Relaxed crystal structures

Co13Pt3 (P-6m2), relaxed in r2SCAN:
{"group": "P-6m2", "cell": {"a": 5.125, "c": 8.257}, "sites": [["Co", "1a", 0, 0, 0], ["Co", "3j", 0.4937, 0.5063, 0], ["Co", "3k", 0.8425, 0.1575, 0.5], ["Co", "6n", 0.163, 0.837, 0.2454], ["Pt", "1d", "1/3", "2/3", 0.5], ["Pt", "2i", "2/3", "1/3", 0.2503]]}

Fe5Co6Ga (Immm), relaxed in OFR2:
{"group": "Immm", "cell": {"a": 3.99, "b": 5.634, "c": 11.975}, "sites": [["Fe", "2a", 0, 0, 0], ["Fe", "4i", 0, 0, 0.3343], ["Fe", "4j", 0.5, 0, 0.1671], ["Co", "4h", 0, 0.2565, 0.5], ["Co", "8l", 0, 0.2465, 0.1691], ["Ga", "2d", 0.5, 0, 0.5]]}

Zr3Co8Cu (R3m), relaxed in r2SCAN:
{"group": "R3m", "cell": {"a": 4.844, "c": 23.674}, "sites": [["Zr", "3a", 0, 0, 0], ["Zr", "3a", 0, 0, 0.1294], ["Zr", "3a", 0, 0, 0.5156], ["Co", "3a", 0, 0, 0.3173], ["Co", "3a", 0, 0, 0.8176], ["Co", "9b", 0.1667, 0.8333, 0.4001], ["Co", "9b", 0.1648, 0.8352, 0.9021], ["Cu", "3a", 0, 0, 0.6353]]}

Zr3Co8Cu (R-3m), relaxed in r2SCAN:
{"group": "R-3m", "cell": {"a": 4.792, "c": 24.288}, "sites": [["Zr", "3a", 0, 0, 0], ["Zr", "6c", 0, 0, 0.1371], ["Cu", "3b", 0, 0, 0.5], ["Co", "6c", 0, 0, 0.3363], ["Co", "18h", 0.5026, 0.4974, 0.0822]]}

Zr3Co8Cu (R3m), relaxed in r2SCAN:
{"group": "R3m", "cell": {"a": 4.823, "c": 23.935}, "sites": [["Zr", "3a", 0, 0, 0], ["Zr", "3a", 0, 0, 0.1375], ["Zr", "3a", 0, 0, 0.8595], ["Co", "3a", 0, 0, 0.4973], ["Cu", "3a", 0, 0, 0.3317], ["Co", "3a", 0, 0, 0.6652], ["Co", "9b", 0.5007, 0.4993, 0.0819], ["Co", "9b", 0.4997, 0.5003, 0.9147]]}
